Relaxed surfaces of AlNSi4C4 (Pmn21)

Miller indices refer to the conventional cell with roughly a = 3.1 Å, b = 30.8 Å, c = 4.4 Å. A slab's termination, or an adsorbate's site, needn't be the most stable one. Unless it was free, the lattice is the bulk crystal's, which may come from another functional.

A (010) slab (4 Al, 16 C, 4 N and 16 Si atoms), relaxed in r2SCAN with the first 28 atoms held:
40
Lattice="3.0819 0 0 0 4.3626 0 0 0 43.1815" pbc="T T F"
C 0 1.151 11.623
Si 1.541 2.194 11.614
Si 0 0.058 13.142
C 1.541 3.329 13.124
C 0 1.143 14.685
Si 1.541 2.234 14.675
Si 0 0.054 16.22
C 1.541 3.326 16.215
C 0 1.143 17.76
Si 1.541 2.233 17.757
Si 0 0.052 19.298
C 1.541 3.325 19.297
C 0 1.143 20.838
Si 1.541 2.233 20.837
Si 0 0.052 22.377
C 1.541 3.324 22.377
C 0 1.143 23.917
Si 1.541 2.233 23.916
Si 0 0.052 25.457
C 1.541 3.324 25.456
C 0 1.143 26.997
Si 1.541 2.234 26.995
Si 0 0.052 28.537
C 1.541 3.325 28.534
C 0 1.144 30.078
Si 1.541 2.235 30.073
Si 0 0.053 31.619
C 1.541 3.325 31.609
N 1.541 3.205 7.004
Al 0 4.073 7.164
N 0 0.999 8.493
Al 1.541 2.069 8.477
N 1.541 3.164 10.085
Al 0 4.298 10.086
Si 1.541 2.23 33.142
C 0 1.136 33.167
Si 0 0.01 34.721
C 1.541 3.343 34.686
Al 1.541 1.937 36.016
N 0 1.024 36.165

A (010) slab (4 Al, 16 C, 4 N and 16 Si atoms), relaxed in r2SCAN:
40
Lattice="3.0819 0 0 0 4.3626 0 0 0 43.2274" pbc="T T F"
N 0 1.035 6.977
Al 1.541 1.898 7.181
N 1.541 3.191 8.548
Al 0 4.302 8.492
C 0 1.151 10.084
Si 1.541 2.198 10.09
Si 0 0.065 11.605
C 1.541 3.337 11.592
Si 1.541 2.24 13.143
C 0 1.15 13.151
Si 0 0.061 14.687
C 1.541 3.333 14.682
C 0 1.151 16.226
Si 1.541 2.241 16.224
Si 0 0.06 17.765
C 1.541 3.333 17.763
C 0 1.151 19.305
Si 1.541 2.242 19.304
Si 0 0.06 20.844
C 1.541 3.333 20.843
C 0 1.151 22.384
Si 1.541 2.242 22.383
Si 0 0.06 23.924
C 1.541 3.333 23.923
C 0 1.151 25.464
Si 1.541 2.242 25.462
Si 0 0.06 27.004
C 1.541 3.333 27.001
C 0 1.152 28.545
Si 1.541 2.243 28.541
Si 0 0.059 30.085
C 1.541 3.331 30.077
C 0 1.155 31.636
Si 1.541 2.246 31.623
Si 0 0.017 33.137
C 1.541 3.332 33.143
N 0 1.01 34.68
Al 1.541 2.121 34.735
Al 0 4.08 36.046
N 1.541 3.217 36.25

A (100) slab (16 Al, 64 C, 16 N and 64 Si atoms), relaxed in r2SCAN:
160
Lattice="4.3626 0 0 0 30.8088 0 0 0 24.7065" pbc="T T F"
C 3.305 26.915 6.905
N 3.087 2.391 7.027
C 3.281 5.392 6.981
C 3.273 8.471 6.996
C 3.273 11.545 6.99
C 3.274 14.621 6.981
C 3.275 17.697 6.971
C 3.277 20.772 6.962
C 3.28 23.843 6.952
N 3.08 30.077 6.973
Al 2.269 28.472 7.075
Al 2.228 0.806 7.156
Si 2.425 6.938 7.227
Si 2.424 10.012 7.225
Si 2.426 13.086 7.216
Si 2.428 16.162 7.207
Si 2.43 19.239 7.198
Si 2.433 22.314 7.19
Si 2.449 25.4 7.159
Si 2.378 3.903 7.253
Si 0.035 17.705 8.441
Si 0.037 20.786 8.431
Si 0.043 23.874 8.415
C 1.111 25.428 8.446
Si 4.35 26.947 8.396
Al 4.232 30.022 8.427
N 0.945 0.764 8.494
Al 4.286 2.325 8.49
C 1.09 3.889 8.529
Si 0.028 5.407 8.481
C 1.097 6.941 8.504
Si 0.033 8.478 8.469
C 1.099 10.013 8.504
Si 0.033 11.551 8.461
C 1.1 13.088 8.495
Si 0.034 14.627 8.451
C 1.101 16.165 8.486
C 1.102 19.244 8.477
C 1.104 22.326 8.468
N 0.96 28.471 8.453
C 3.318 14.63 10.043
C 3.319 17.709 10.034
Si 2.228 19.25 10.044
C 3.319 20.788 10.025
Si 2.23 22.331 10.032
C 3.32 23.867 10.013
Si 2.231 25.414 10.015
C 3.325 26.933 10.004
Al 2.101 28.479 10.013
N 3.152 30.063 10.026
Al 2.051 0.775 10.062
N 3.147 2.348 10.061
Si 2.178 3.872 10.092
C 3.314 5.382 10.065
Si 2.222 6.934 10.084
C 3.318 8.471 10.059
Si 2.225 10.013 10.075
C 3.318 11.551 10.053
Si 2.226 13.092 10.065
Si 2.227 16.17 10.054
Si 0.035 23.879 11.548
Si 4.354 26.941 11.542
N 0.962 0.751 11.592
Al 4.278 2.326 11.606
C 1.126 3.88 11.612
Si 0.035 5.399 11.613
C 1.123 6.941 11.606
Si 0.035 8.477 11.603
C 1.125 10.016 11.599
Si 0.036 11.555 11.592
C 1.126 13.094 11.59
Si 0.035 14.634 11.582
C 1.126 16.173 11.58
Si 0.036 17.713 11.571
C 1.126 19.253 11.571
Si 0.036 20.795 11.56
C 1.127 22.336 11.562
C 1.128 25.429 11.552
N 0.969 28.466 11.56
Al 4.231 30.025 11.565
Al 2.049 0.784 13.142
N 3.151 2.343 13.147
C 3.308 8.473 13.145
Si 2.217 10.014 13.147
C 3.308 11.555 13.136
Si 2.217 13.095 13.136
C 3.307 14.636 13.126
Si 2.217 16.175 13.125
C 3.307 17.715 13.117
Si 2.217 19.254 13.114
C 3.307 20.793 13.108
Si 2.217 22.332 13.104
C 3.304 23.868 13.1
Si 2.216 25.41 13.094
C 3.307 26.929 13.094
Al 2.097 28.483 13.101
N 3.144 30.058 13.115
Si 2.173 3.867 13.164
C 3.309 5.379 13.155
Si 2.216 6.93 13.158
Si 0.045 17.717 14.642
Si 0.044 20.796 14.631
C 1.137 22.338 14.647
Si 0.041 23.875 14.622
C 1.133 25.426 14.642
Si 4.359 26.937 14.614
N 0.966 28.461 14.646
Al 4.232 30.033 14.645
N 0.971 0.746 14.681
Al 4.282 2.33 14.693
C 1.144 3.876 14.702
Si 0.05 5.395 14.692
C 1.138 6.942 14.693
Si 0.049 8.478 14.674
C 1.138 10.021 14.682
Si 0.046 11.559 14.663
C 1.137 13.1 14.673
Si 0.045 14.639 14.652
C 1.137 16.179 14.663
C 1.137 19.258 14.654
C 3.285 8.483 16.239
C 3.283 11.565 16.23
C 3.282 14.644 16.221
C 3.281 17.721 16.211
Si 2.215 19.258 16.245
C 3.28 20.796 16.203
Si 2.214 22.331 16.238
C 3.278 23.868 16.202
Si 2.21 25.402 16.225
C 3.271 26.92 16.178
Al 2.105 28.484 16.216
N 3.126 30.044 16.212
Al 2.051 0.787 16.28
N 3.142 2.337 16.254
Si 2.169 3.862 16.31
C 3.292 5.381 16.261
Si 2.224 6.935 16.291
Si 2.218 10.023 16.276
Si 2.216 13.104 16.266
Si 2.215 16.182 16.256
Si 0.268 5.409 17.547
Si 0.251 8.494 17.517
Si 0.248 11.57 17.509
Si 0.246 14.647 17.5
Si 0.245 17.723 17.49
Si 0.243 20.797 17.481
Si 0.244 23.871 17.48
Si 0.196 26.906 17.453
Al 0.088 2.336 17.631
Al 0.046 30.003 17.55
N 0.899 0.731 17.734
C 1.096 10.037 17.744
C 1.094 13.112 17.735
C 1.093 16.188 17.726
C 1.092 19.263 17.716
C 1.092 22.338 17.711
C 1.099 25.417 17.725
N 0.905 28.418 17.679
C 1.124 3.893 17.802
C 1.098 6.966 17.755

A (010) slab with O added as an adsorbate (8 Al, 32 C, 8 N, 1 O and 32 Si atoms, net moment 1.9 μB), relaxed in r2SCAN with the first 68 atoms held:
81
Lattice="3.0819 4.3626 0 -3.0819 4.3626 0 0 0 43.2274" pbc="T T F"
N 0 1.035 5.727
N 0 5.398 5.727
Al -1.541 6.261 5.931
Al 1.541 6.261 5.931
Al 0 4.302 7.242
Al 0 8.665 7.242
N -1.541 3.191 7.298
N 1.541 3.191 7.298
C 0 1.151 8.834
Si -1.541 2.198 8.84
Si 1.541 2.198 8.84
C 0 5.514 8.834
C -1.541 3.337 10.342
C 1.541 3.337 10.342
Si 0 0.065 10.355
Si 0 4.428 10.355
C 0 1.15 11.901
Si -1.541 2.24 11.893
Si 1.541 2.24 11.893
C 0 5.512 11.901
Si 0 0.061 13.437
C -1.541 3.333 13.432
C 1.541 3.333 13.432
Si 0 4.424 13.437
C 0 1.151 14.976
Si -1.541 2.241 14.973
Si 1.541 2.241 14.973
C 0 5.514 14.976
Si 0 0.06 16.515
C -1.541 3.333 16.513
C 1.541 3.333 16.513
Si 0 4.423 16.515
C 0 1.151 18.055
Si -1.541 2.242 18.054
Si 1.541 2.242 18.054
C 0 5.514 18.055
Si 0 0.06 19.594
C -1.541 3.333 19.593
C 1.541 3.333 19.593
Si 0 4.423 19.594
C 0 1.151 21.134
Si -1.541 2.242 21.133
Si 1.541 2.242 21.133
C 0 5.514 21.134
Si 0 0.06 22.674
C -1.541 3.333 22.673
C 1.541 3.333 22.673
Si 0 4.423 22.674
C 0 1.151 24.214
Si -1.541 2.242 24.212
Si 1.541 2.242 24.212
C 0 5.514 24.214
Si 0 0.06 25.754
C -1.541 3.333 25.751
C 1.541 3.333 25.751
Si 0 4.423 25.754
C 0 1.152 27.295
Si -1.541 2.243 27.291
Si 1.541 2.243 27.291
C 0 5.515 27.295
Si 0 0.059 28.835
C -1.541 3.331 28.827
C 1.541 3.331 28.827
Si 0 4.422 28.835
C 0 1.155 30.386
Si -1.541 2.246 30.373
Si 1.541 2.246 30.373
C 0 5.518 30.386
C -1.541 3.37 31.842
Si -0.006 0.039 31.917
C 1.541 3.337 31.927
Si 0.006 4.401 31.917
N 0.021 1.06 33.337
N -0.021 5.423 33.337
Al 1.541 6.427 33.416
Al 1.541 2.201 33.764
N -1.541 3.128 34.85
N 1.541 3.792 34.996
Al -2.848 4.437 34.965
Al -0.234 4.437 34.965
O -1.541 5.598 35.491

A (010) slab with O added as an adsorbate (8 Al, 32 C, 8 N, 1 O and 32 Si atoms), relaxed in r2SCAN with the first 68 atoms held:
81
Lattice="3.0819 4.3626 0 -3.0819 4.3626 0 0 0 43.2274" pbc="T T F"
N 0 1.035 5.727
N 0 5.398 5.727
Al -1.541 6.261 5.931
Al 1.541 6.261 5.931
Al 0 4.302 7.242
Al 0 8.665 7.242
N -1.541 3.191 7.298
N 1.541 3.191 7.298
C 0 1.151 8.834
Si -1.541 2.198 8.84
Si 1.541 2.198 8.84
C 0 5.514 8.834
C -1.541 3.337 10.342
C 1.541 3.337 10.342
Si 0 0.065 10.355
Si 0 4.428 10.355
C 0 1.15 11.901
Si -1.541 2.24 11.893
Si 1.541 2.24 11.893
C 0 5.512 11.901
Si 0 0.061 13.437
C -1.541 3.333 13.432
C 1.541 3.333 13.432
Si 0 4.424 13.437
C 0 1.151 14.976
Si -1.541 2.241 14.973
Si 1.541 2.241 14.973
C 0 5.514 14.976
Si 0 0.06 16.515
C -1.541 3.333 16.513
C 1.541 3.333 16.513
Si 0 4.423 16.515
C 0 1.151 18.055
Si -1.541 2.242 18.054
Si 1.541 2.242 18.054
C 0 5.514 18.055
Si 0 0.06 19.594
C -1.541 3.333 19.593
C 1.541 3.333 19.593
Si 0 4.423 19.594
C 0 1.151 21.134
Si -1.541 2.242 21.133
Si 1.541 2.242 21.133
C 0 5.514 21.134
Si 0 0.06 22.674
C -1.541 3.333 22.673
C 1.541 3.333 22.673
Si 0 4.423 22.674
C 0 1.151 24.214
Si -1.541 2.242 24.212
Si 1.541 2.242 24.212
C 0 5.514 24.214
Si 0 0.06 25.754
C -1.541 3.333 25.751
C 1.541 3.333 25.751
Si 0 4.423 25.754
C 0 1.152 27.295
Si -1.541 2.243 27.291
Si 1.541 2.243 27.291
C 0 5.515 27.295
Si 0 0.059 28.835
C -1.541 3.331 28.827
C 1.541 3.331 28.827
Si 0 4.422 28.835
C 0 1.155 30.386
Si -1.541 2.246 30.373
Si 1.541 2.246 30.373
C 0 5.518 30.386
Si -0.001 0.019 31.891
C -1.541 3.335 31.899
C 1.54 3.337 31.887
Si -0.001 4.382 31.892
N -0.018 1.007 33.429
N 0.016 5.37 33.429
Al -1.542 6.454 33.408
Al 1.54 6.522 33.528
Al 0.002 4.15 34.877
Al -0.007 8.511 34.875
N 1.537 3.01 35.038
N -1.543 3.283 35.024
O 1.537 4.395 35.829

A (010) slab (8 Al, 32 C, 8 N and 32 Si atoms), relaxed in r2SCAN with the first 68 atoms held:
80
Lattice="3.0819 4.3626 0 -3.0819 4.3626 0 0 0 43.2274" pbc="T T F"
N 0 1.035 5.727
N 0 5.398 5.727
Al -1.541 6.261 5.931
Al 1.541 6.261 5.931
Al 0 4.302 7.242
Al 0 8.665 7.242
N -1.541 3.191 7.298
N 1.541 3.191 7.298
C 0 1.151 8.834
Si -1.541 2.198 8.84
Si 1.541 2.198 8.84
C 0 5.514 8.834
C -1.541 3.337 10.342
C 1.541 3.337 10.342
Si 0 0.065 10.355
Si 0 4.428 10.355
C 0 1.15 11.901
Si -1.541 2.24 11.893
Si 1.541 2.24 11.893
C 0 5.512 11.901
Si 0 0.061 13.437
C -1.541 3.333 13.432
C 1.541 3.333 13.432
Si 0 4.424 13.437
C 0 1.151 14.976
Si -1.541 2.241 14.973
Si 1.541 2.241 14.973
C 0 5.514 14.976
Si 0 0.06 16.515
C -1.541 3.333 16.513
C 1.541 3.333 16.513
Si 0 4.423 16.515
C 0 1.151 18.055
Si -1.541 2.242 18.054
Si 1.541 2.242 18.054
C 0 5.514 18.055
Si 0 0.06 19.594
C -1.541 3.333 19.593
C 1.541 3.333 19.593
Si 0 4.423 19.594
C 0 1.151 21.134
Si -1.541 2.242 21.133
Si 1.541 2.242 21.133
C 0 5.514 21.134
Si 0 0.06 22.674
C -1.541 3.333 22.673
C 1.541 3.333 22.673
Si 0 4.423 22.674
C 0 1.151 24.214
Si -1.541 2.242 24.212
Si 1.541 2.242 24.212
C 0 5.514 24.214
Si 0 0.06 25.754
C -1.541 3.333 25.751
C 1.541 3.333 25.751
Si 0 4.423 25.754
C 0 1.152 27.295
Si -1.541 2.243 27.291
Si 1.541 2.243 27.291
C 0 5.515 27.295
Si 0 0.059 28.835
C -1.541 3.331 28.827
C 1.541 3.331 28.827
Si 0 4.422 28.835
C 0 1.155 30.386
Si -1.541 2.246 30.373
Si 1.541 2.246 30.373
C 0 5.518 30.386
Si 0 0.017 31.887
C -1.541 3.332 31.894
C 1.541 3.332 31.894
Si 0 4.38 31.887
N 0 1.009 33.429
N 0 5.372 33.429
Al -1.541 6.482 33.485
Al 1.541 6.482 33.485
Al 0 4.077 34.796
Al 0 8.44 34.796
N -1.541 3.215 35
N 1.541 3.213 35.002

A (010) slab with S added as an adsorbate (8 Al, 32 C, 8 N, 1 S and 32 Si atoms), relaxed in r2SCAN with the first 68 atoms held:
81
Lattice="3.0819 4.3626 0 -3.0819 4.3626 0 0 0 43.2274" pbc="T T F"
N 0 1.035 5.727
N 0 5.398 5.727
Al -1.541 6.261 5.931
Al 1.541 6.261 5.931
Al 0 4.302 7.242
Al 0 8.665 7.242
N -1.541 3.191 7.298
N 1.541 3.191 7.298
C 0 1.151 8.834
Si -1.541 2.198 8.84
Si 1.541 2.198 8.84
C 0 5.514 8.834
C -1.541 3.337 10.342
C 1.541 3.337 10.342
Si 0 0.065 10.355
Si 0 4.428 10.355
C 0 1.15 11.901
Si -1.541 2.24 11.893
Si 1.541 2.24 11.893
C 0 5.512 11.901
Si 0 0.061 13.437
C -1.541 3.333 13.432
C 1.541 3.333 13.432
Si 0 4.424 13.437
C 0 1.151 14.976
Si -1.541 2.241 14.973
Si 1.541 2.241 14.973
C 0 5.514 14.976
Si 0 0.06 16.515
C -1.541 3.333 16.513
C 1.541 3.333 16.513
Si 0 4.423 16.515
C 0 1.151 18.055
Si -1.541 2.242 18.054
Si 1.541 2.242 18.054
C 0 5.514 18.055
Si 0 0.06 19.594
C -1.541 3.333 19.593
C 1.541 3.333 19.593
Si 0 4.423 19.594
C 0 1.151 21.134
Si -1.541 2.242 21.133
Si 1.541 2.242 21.133
C 0 5.514 21.134
Si 0 0.06 22.674
C -1.541 3.333 22.673
C 1.541 3.333 22.673
Si 0 4.423 22.674
C 0 1.151 24.214
Si -1.541 2.242 24.212
Si 1.541 2.242 24.212
C 0 5.514 24.214
Si 0 0.06 25.754
C -1.541 3.333 25.751
C 1.541 3.333 25.751
Si 0 4.423 25.754
C 0 1.152 27.295
Si -1.541 2.243 27.291
Si 1.541 2.243 27.291
C 0 5.515 27.295
Si 0 0.059 28.835
C -1.541 3.331 28.827
C 1.541 3.331 28.827
Si 0 4.422 28.835
C 0 1.155 30.386
Si -1.541 2.246 30.373
Si 1.541 2.246 30.373
C 0 5.518 30.386
Si -0.003 0.019 31.893
C -1.541 3.342 31.897
C 1.541 3.337 31.888
Si 0.003 4.382 31.893
N 0.009 1.006 33.417
N -0.009 5.369 33.417
Al 1.541 6.493 33.44
Al -1.541 6.501 33.479
N 1.541 3.155 35.001
Al 0.137 4.274 34.956
Al 2.944 4.274 34.956
N -1.541 3.249 35.071
S 1.541 6.103 36.136

A (010) slab with S added as an adsorbate (8 Al, 32 C, 8 N, 1 S and 32 Si atoms), relaxed in r2SCAN with the first 68 atoms held:
81
Lattice="3.0819 4.3626 0 -3.0819 4.3626 0 0 0 43.2274" pbc="T T F"
N 0 1.035 5.727
N 0 5.398 5.727
Al -1.541 6.261 5.931
Al 1.541 6.261 5.931
Al 0 4.302 7.242
Al 0 8.665 7.242
N -1.541 3.191 7.298
N 1.541 3.191 7.298
C 0 1.151 8.834
Si -1.541 2.198 8.84
Si 1.541 2.198 8.84
C 0 5.514 8.834
C -1.541 3.337 10.342
C 1.541 3.337 10.342
Si 0 0.065 10.355
Si 0 4.428 10.355
C 0 1.15 11.901
Si -1.541 2.24 11.893
Si 1.541 2.24 11.893
C 0 5.512 11.901
Si 0 0.061 13.437
C -1.541 3.333 13.432
C 1.541 3.333 13.432
Si 0 4.424 13.437
C 0 1.151 14.976
Si -1.541 2.241 14.973
Si 1.541 2.241 14.973
C 0 5.514 14.976
Si 0 0.06 16.515
C -1.541 3.333 16.513
C 1.541 3.333 16.513
Si 0 4.423 16.515
C 0 1.151 18.055
Si -1.541 2.242 18.054
Si 1.541 2.242 18.054
C 0 5.514 18.055
Si 0 0.06 19.594
C -1.541 3.333 19.593
C 1.541 3.333 19.593
Si 0 4.423 19.594
C 0 1.151 21.134
Si -1.541 2.242 21.133
Si 1.541 2.242 21.133
C 0 5.514 21.134
Si 0 0.06 22.674
C -1.541 3.333 22.673
C 1.541 3.333 22.673
Si 0 4.423 22.674
C 0 1.151 24.214
Si -1.541 2.242 24.212
Si 1.541 2.242 24.212
C 0 5.514 24.214
Si 0 0.06 25.754
C -1.541 3.333 25.751
C 1.541 3.333 25.751
Si 0 4.423 25.754
C 0 1.152 27.295
Si -1.541 2.243 27.291
Si 1.541 2.243 27.291
C 0 5.515 27.295
Si 0 0.059 28.835
C -1.541 3.331 28.827
C 1.541 3.331 28.827
Si 0 4.422 28.835
C 0 1.155 30.386
Si -1.541 2.246 30.373
Si 1.541 2.246 30.373
C 0 5.518 30.386
Si -0.005 0.018 31.891
C -1.541 3.345 31.884
C 1.541 3.329 31.9
Si 0.005 4.38 31.891
N -0.024 1.019 33.417
N 0.024 5.381 33.418
Al -1.541 6.427 33.429
Al 1.541 6.535 33.491
N 1.541 3.166 34.902
Al -0.024 4.189 34.869
Al 0.023 8.553 34.868
N -1.542 3.275 34.975
S 1.541 4.02 36.539

A (010) slab (8 Al, 32 C, 8 N and 32 Si atoms), relaxed in HSE06+D4 with the first 68 atoms held:
80
Lattice="3.0819 4.3626 0 -3.0819 4.3626 0 0 0 43.2274" pbc="T T F"
N 0 1.035 5.727
N 0 5.398 5.727
Al -1.541 6.261 5.931
Al 1.541 6.261 5.931
Al 0 4.302 7.242
Al 0 8.665 7.242
N -1.541 3.191 7.298
N 1.541 3.191 7.298
C 0 1.151 8.834
Si -1.541 2.198 8.84
Si 1.541 2.198 8.84
C 0 5.514 8.834
C -1.541 3.337 10.342
C 1.541 3.337 10.342
Si 0 0.065 10.355
Si 0 4.428 10.355
C 0 1.15 11.901
Si -1.541 2.24 11.893
Si 1.541 2.24 11.893
C 0 5.512 11.901
Si 0 0.061 13.437
C -1.541 3.333 13.432
C 1.541 3.333 13.432
Si 0 4.424 13.437
C 0 1.151 14.976
Si -1.541 2.241 14.973
Si 1.541 2.241 14.973
C 0 5.514 14.976
Si 0 0.06 16.515
C -1.541 3.333 16.513
C 1.541 3.333 16.513
Si 0 4.423 16.515
C 0 1.151 18.055
Si -1.541 2.242 18.054
Si 1.541 2.242 18.054
C 0 5.514 18.055
Si 0 0.06 19.594
C -1.541 3.333 19.593
C 1.541 3.333 19.593
Si 0 4.423 19.594
C 0 1.151 21.134
Si -1.541 2.242 21.133
Si 1.541 2.242 21.133
C 0 5.514 21.134
Si 0 0.06 22.674
C -1.541 3.333 22.673
C 1.541 3.333 22.673
Si 0 4.423 22.674
C 0 1.151 24.214
Si -1.541 2.242 24.212
Si 1.541 2.242 24.212
C 0 5.514 24.214
Si 0 0.06 25.754
C -1.541 3.333 25.751
C 1.541 3.333 25.751
Si 0 4.423 25.754
C 0 1.152 27.295
Si -1.541 2.243 27.291
Si 1.541 2.243 27.291
C 0 5.515 27.295
Si 0 0.059 28.835
C -1.541 3.331 28.827
C 1.541 3.331 28.827
Si 0 4.422 28.835
C 0 1.155 30.386
Si -1.541 2.246 30.373
Si 1.541 2.246 30.373
C 0 5.518 30.386
Si 0 0.015 31.869
C -1.541 3.336 31.878
C 1.541 3.336 31.878
Si 0 4.377 31.869
N 0 1.008 33.399
N 0 5.371 33.399
Al -1.541 6.475 33.452
Al 1.541 6.475 33.452
Al 0 4.067 34.746
Al 0 8.43 34.746
N -1.541 3.213 34.959
N 1.541 3.213 34.959

A (010) slab with O added as an adsorbate (8 Al, 32 C, 8 N, 1 O and 32 Si atoms, net moment 2 μB), relaxed in HSE06+D4 with the first 68 atoms held:
81
Lattice="3.0819 4.3626 0 -3.0819 4.3626 0 0 0 43.2274" pbc="T T F"
N 0 1.035 5.727
N 0 5.398 5.727
Al -1.541 6.261 5.931
Al 1.541 6.261 5.931
Al 0 4.302 7.242
Al 0 8.665 7.242
N -1.541 3.191 7.298
N 1.541 3.191 7.298
C 0 1.151 8.834
Si -1.541 2.198 8.84
Si 1.541 2.198 8.84
C 0 5.514 8.834
C -1.541 3.337 10.342
C 1.541 3.337 10.342
Si 0 0.065 10.355
Si 0 4.428 10.355
C 0 1.15 11.901
Si -1.541 2.24 11.893
Si 1.541 2.24 11.893
C 0 5.512 11.901
Si 0 0.061 13.437
C -1.541 3.333 13.432
C 1.541 3.333 13.432
Si 0 4.424 13.437
C 0 1.151 14.976
Si -1.541 2.241 14.973
Si 1.541 2.241 14.973
C 0 5.514 14.976
Si 0 0.06 16.515
C -1.541 3.333 16.513
C 1.541 3.333 16.513
Si 0 4.423 16.515
C 0 1.151 18.055
Si -1.541 2.242 18.054
Si 1.541 2.242 18.054
C 0 5.514 18.055
Si 0 0.06 19.594
C -1.541 3.333 19.593
C 1.541 3.333 19.593
Si 0 4.423 19.594
C 0 1.151 21.134
Si -1.541 2.242 21.133
Si 1.541 2.242 21.133
C 0 5.514 21.134
Si 0 0.06 22.674
C -1.541 3.333 22.673
C 1.541 3.333 22.673
Si 0 4.423 22.674
C 0 1.151 24.214
Si -1.541 2.242 24.212
Si 1.541 2.242 24.212
C 0 5.514 24.214
Si 0 0.06 25.754
C -1.541 3.333 25.751
C 1.541 3.333 25.751
Si 0 4.423 25.754
C 0 1.152 27.295
Si -1.541 2.243 27.291
Si 1.541 2.243 27.291
C 0 5.515 27.295
Si 0 0.059 28.835
C -1.541 3.331 28.827
C 1.541 3.331 28.827
Si 0 4.422 28.835
C 0 1.155 30.386
Si -1.541 2.246 30.373
Si 1.541 2.246 30.373
C 0 5.518 30.386
C -1.541 3.389 31.839
Si -0.014 0.035 31.883
C 1.541 3.342 31.919
Si 0.014 4.398 31.883
N 0.022 1.06 33.302
N -0.022 5.422 33.302
Al 1.541 6.392 33.345
Al 1.541 2.203 33.687
N -1.541 3.131 34.75
Al -2.851 4.447 34.897
Al -0.231 4.447 34.897
N 1.541 3.787 34.957
O -1.541 5.574 35.456
